Relaxed structures: Fm-3m Pb(110) on Pnma Ca2Ge(100)

5 cells of Pb(110) on 2 of Ca2Ge(100), with [001] along [010]; the film is strained by +2.6% and −2.8% in the plane and +0.7% along its normal. The learned potential PET-MAD placed the film on the substrate, for up to three pairs of terminations. DFT then relaxed up to 6 Å on each side of the interface, with the rest of the substrate held and the rest of the film rigid, and the same atoms of each slab alone.

The interface (Ca48Ge24Pb35), relaxed in r2SCAN+rVV10:
107
Lattice="4.8228 0 0 0 17.9972 0 0 0 48" pbc="T T F"
Ca 1.204 7.314 7.089
Ca 1.204 16.313 7.089
Ca 1.201 3.648 7.562
Ca 1.201 12.647 7.562
Ge 3.615 5.561 8.184
Ge 3.615 14.56 8.184
Ge 1.206 0.964 8.656
Ge 1.206 9.963 8.656
Ca 3.618 8.479 9.282
Ca 3.618 17.478 9.282
Ca 3.62 2.901 10.169
Ca 3.62 11.899 10.169
Ca 1.208 6.122 10.535
Ca 1.208 15.121 10.535
Ca 1.205 0.69 11.623
Ca 1.205 9.688 11.623
Ge 1.206 3.572 12.329
Ge 3.617 8.071 12.276
Ge 1.206 12.57 12.329
Ge 3.617 17.07 12.276
Ca 3.617 5.186 13.031
Ca 3.617 14.184 13.031
Ca 3.617 1.605 14.066
Ca 3.617 10.603 14.066
Ca 1.206 7.394 14.347
Ca 1.206 16.393 14.347
Ca 1.206 3.813 15.381
Ca 1.206 12.811 15.381
Ge 1.206 0.927 16.137
Ge 3.617 5.427 16.084
Ge 1.206 9.926 16.137
Ge 3.617 14.425 16.084
Ca 3.617 8.312 16.839
Ca 3.617 17.311 16.839
Ca 3.617 2.895 17.874
Ca 3.617 11.893 17.874
Ca 1.206 6.104 18.155
Ca 1.206 15.103 18.155
Ca 1.206 0.687 19.189
Ca 1.206 9.685 19.189
Ge 1.206 3.572 19.945
Ge 3.617 8.071 19.891
Ge 1.206 12.57 19.945
Ge 3.617 17.07 19.891
Ca 3.617 5.186 20.647
Ca 3.617 14.184 20.647
Ca 3.617 1.605 21.681
Ca 3.617 10.603 21.681
Ca 1.206 7.394 21.962
Ca 1.206 16.393 21.962
Ca 1.206 3.813 22.997
Ca 1.206 12.811 22.997
Ge 1.206 0.926 23.711
Ge 3.617 5.427 23.699
Ge 1.206 9.929 23.721
Ge 3.617 14.425 23.699
Ca 3.618 8.294 24.392
Ca 3.617 17.308 24.369
Ca 3.618 11.982 25.511
Ca 3.618 2.989 25.571
Ca 1.207 15.088 25.832
Ca 1.207 6.044 25.903
Ca 1.206 0.66 26.71
Ca 1.207 9.665 26.711
Ge 3.619 8.027 27.413
Ge 3.617 17.052 27.372
Ge 1.207 12.511 27.498
Ge 1.207 3.491 27.578
Ca 3.619 14.342 28.506
Ca 3.619 5.202 28.759
Ca 3.619 10.754 29.113
Ca 3.618 1.554 29.199
Pb 1.209 7.549 29.31
Pb 1.209 16.872 29.531
Pb 1.208 13.46 30.38
Pb 1.206 3.322 30.593
Pb 1.208 10.044 31.166
Pb 3.617 4.889 32.117
Pb 3.617 15.892 32.075
Pb 3.619 8.146 32.153
Pb 3.619 12.342 32.221
Pb 3.616 1.185 32.438
Pb 1.207 14.06 33.976
Pb 1.206 17.37 33.957
Pb 1.206 3.121 34.05
Pb 1.207 6.668 34.18
Pb 1.206 10.133 34.263
Pb 3.618 1.28 35.838
Pb 3.618 4.88 35.838
Pb 3.618 8.479 35.838
Pb 3.618 12.079 35.838
Pb 3.618 15.678 35.838
Pb 1.207 3.085 37.593
Pb 1.207 6.685 37.593
Pb 1.207 10.284 37.593
Pb 1.207 13.884 37.593
Pb 1.207 17.483 37.593
Pb 3.618 1.289 39.426
Pb 3.618 4.888 39.426
Pb 3.618 8.488 39.426
Pb 3.618 12.087 39.426
Pb 3.618 15.687 39.426
Pb 1.207 3.086 40.91
Pb 1.207 6.685 40.91
Pb 1.207 10.285 40.91
Pb 1.207 13.884 40.91
Pb 1.207 17.483 40.91

The strained slab of Fm-3m Pb(110) alone (Pb35), relaxed in r2SCAN+rVV10:
35
Lattice="4.8228 0 0 0 17.9972 0 0 0 24" pbc="T T F"
Pb 1.206 3.11 6.904
Pb 1.206 6.709 6.904
Pb 1.206 10.308 6.904
Pb 1.206 13.908 6.904
Pb 1.206 17.507 6.904
Pb 3.617 1.309 8.377
Pb 3.617 4.909 8.377
Pb 3.617 8.508 8.377
Pb 3.617 12.108 8.377
Pb 3.617 15.707 8.377
Pb 1.205 3.108 10.176
Pb 1.205 6.707 10.176
Pb 1.205 10.306 10.176
Pb 1.205 13.906 10.176
Pb 1.205 17.505 10.176
Pb 3.616 1.305 12.015
Pb 3.616 4.904 12.015
Pb 3.616 8.504 12.015
Pb 3.616 12.103 12.015
Pb 3.616 15.703 12.015
Pb 1.205 3.11 13.771
Pb 1.205 6.709 13.771
Pb 1.205 10.309 13.771
Pb 1.205 13.908 13.771
Pb 1.205 17.508 13.771
Pb 3.616 1.313 15.604
Pb 3.616 4.913 15.604
Pb 3.616 8.512 15.604
Pb 3.616 12.112 15.604
Pb 3.616 15.711 15.604
Pb 1.205 3.11 17.088
Pb 1.205 6.71 17.088
Pb 1.205 10.309 17.088
Pb 1.205 13.908 17.088
Pb 1.205 17.508 17.088
